Relaxed structures: Al0.125Ga0.875As0.375Sb0.625/In0.5Al0.4375Ga0.0625As on GaAs0.375Sb0.625(001)

Each layer is strained to the substrate's lattice, and an alloy is one quasirandom cell.

Bulk Al0.125Ga0.875As0.375Sb0.625, strained in its (001) plane (2 Al, 6 As, 14 Ga and 10 Sb atoms), relaxed in r2SCAN+rVV10:
32
Lattice="8.3962 0 0 0 8.3962 0 0 0 11.8902" pbc="T T T"
Ga 0.002 4.304 0.618
Al 4.196 4.322 0.594
Ga 0.101 8.305 0.717
Al 4.082 8.287 0.711
Sb 2.098 4.226 2.183
Sb 6.299 4.234 2.185
As 2.096 8.356 2.172
Sb 6.3 8.362 2.187
Ga 2.097 1.982 3.615
Ga 6.303 2.098 3.723
Ga 2.095 6.405 3.66
Ga 6.305 6.299 3.777
Sb 0.037 2.062 5.255
Sb 4.165 2.063 5.252
Sb 0.04 6.328 5.261
Sb 4.162 6.327 5.254
Ga 0.117 4.209 6.768
Ga 4.083 4.21 6.769
Ga 0.005 8.378 6.871
Ga 4.194 8.376 6.87
As 2.098 4.228 8.229
Sb 6.301 4.217 8.216
As 2.097 8.374 8.228
As 6.299 8.358 8.229
Ga 2.098 2.1 9.514
Ga 6.298 1.984 9.606
Ga 2.091 6.31 9.657
Ga 6.304 6.395 9.745
Sb 0.03 2.075 11.103
Sb 4.167 2.07 11.1
As 0.028 6.337 11.097
As 4.167 6.343 11.077

Bulk In0.5Al0.4375Ga0.0625As, strained in its (001) plane (7 Al, 16 As, 1 Ga and 8 In atoms), relaxed in r2SCAN+rVV10:
32
Lattice="8.3962 0 0 0 8.3962 0 0 0 11.5906" pbc="T T T"
Al 0.03 4.23 0.664
Al 4.169 4.228 0.672
In 0.036 8.361 0.671
Al 4.169 8.365 0.68
As 6.298 4.199 1.943
As 6.192 0.003 2.058
As 2.101 4.312 2.054
As 2.214 8.291 2.169
In 2.136 2.137 3.569
In 6.26 2.138 3.57
Al 2.132 6.265 3.567
In 6.261 6.262 3.567
As 0.107 6.296 4.953
As 8.395 2.097 5.072
As 4.084 6.184 5.069
As 4.199 2.206 5.189
In 0.04 4.235 6.572
Al 4.164 4.233 6.573
In 0.04 8.355 6.573
In 4.161 8.358 6.574
As 6.194 4.305 7.967
As 2.212 4.201 8.086
As 6.298 8.289 8.081
As 2.1 0.001 8.2
Al 2.131 2.132 9.478
In 6.261 2.133 9.472
Al 2.128 6.267 9.469
Ga 6.259 6.261 9.46
As 8.393 6.186 10.76
As 0.106 2.206 10.866
As 4.192 6.295 10.871
As 4.086 2.099 10.978

A superlattice of the two layers (15 Al, 31 As, 21 Ga, 12 In and 17 Sb atoms), relaxed in r2SCAN:
96
Lattice="8.3962 0 0 0 8.3962 0 0 0 35.2336" pbc="T T T"
Ga 0.028 4.215 0.677
Al 4.174 4.212 0.675
Ga 0.088 8.382 0.735
Al 4.094 8.381 0.72
As 2.1 0.006 2.171
Sb 6.305 4.21 2.21
Sb 6.296 8.385 2.205
Sb 2.096 4.189 2.255
Ga 2.095 6.426 3.638
Ga 2.095 1.966 3.674
Ga 6.306 2.097 3.759
Ga 6.307 6.299 3.763
Sb 0.042 6.336 5.243
Sb 4.161 6.334 5.235
Sb 0.032 2.06 5.284
Sb 4.171 2.063 5.277
Ga 0.122 4.222 6.76
Ga 4.082 4.224 6.76
Ga 0.002 8.37 6.867
Ga 4.197 8.37 6.864
As 2.099 4.236 8.216
Sb 6.302 4.224 8.202
As 2.096 8.369 8.209
As 6.301 8.353 8.213
Ga 2.097 2.097 9.485
Ga 6.301 1.981 9.58
Ga 2.091 6.317 9.638
Ga 6.307 6.399 9.722
As 4.169 6.356 11.039
Sb 0.033 2.075 11.073
Sb 4.166 2.061 11.061
As 0.029 6.343 11.069
Al 4.201 4.325 12.408
Ga 8.394 4.31 12.466
Ga 0.109 8.306 12.58
Al 4.079 8.287 12.574
Sb 2.116 4.23 13.987
Sb 6.281 4.235 14.006
As 2.1 8.344 14.046
Sb 6.301 8.365 14.03
Ga 2.113 2.01 15.43
Ga 6.285 2.105 15.546
Ga 2.111 6.365 15.512
Ga 6.287 6.294 15.598
Sb 0.041 2.157 17.024
Sb 4.158 2.074 17.086
Sb 0.024 6.24 17.061
Sb 4.176 6.319 17.116
In 0.023 0.004 18.746
Al 0.045 4.197 18.682
Al 4.16 4.198 18.659
Al 4.178 8.394 18.72
As 6.294 4.186 19.939
As 6.181 0.012 20.116
As 2.11 4.279 20.067
As 2.22 8.313 20.201
In 2.14 2.136 21.616
In 6.254 2.152 21.603
In 6.258 6.246 21.578
Al 2.136 6.259 21.559
As 0.113 6.288 22.944
As 8.392 2.098 23.093
As 4.079 6.173 23.068
As 4.201 2.208 23.219
In 0.044 4.24 24.576
Al 4.161 4.237 24.579
In 0.041 8.344 24.569
In 4.16 8.346 24.571
As 6.193 4.309 25.953
As 2.214 4.203 26.08
As 6.298 8.284 26.07
As 2.1 8.394 26.194
In 6.256 2.135 27.448
Ga 6.255 6.257 27.441
Al 2.132 2.136 27.46
Al 2.128 6.263 27.455
As 8.389 6.172 28.722
As 0.103 2.219 28.83
As 4.193 6.289 28.848
As 4.084 2.104 28.956
Al 0.021 4.232 30.229
Al 4.173 4.23 30.245
In 0.036 8.358 30.181
Al 4.164 8.362 30.227
As 6.299 4.201 31.526
As 6.208 0.002 31.562
As 2.094 4.323 31.609
As 2.19 8.282 31.683
In 2.109 2.122 33.066
In 6.286 2.1 33.104
Al 2.11 6.284 33.108
In 6.285 6.301 33.106
As 0.018 2.087 34.627
As 0.104 6.311 34.554
As 4.087 6.3 34.581
As 4.18 2.094 34.658
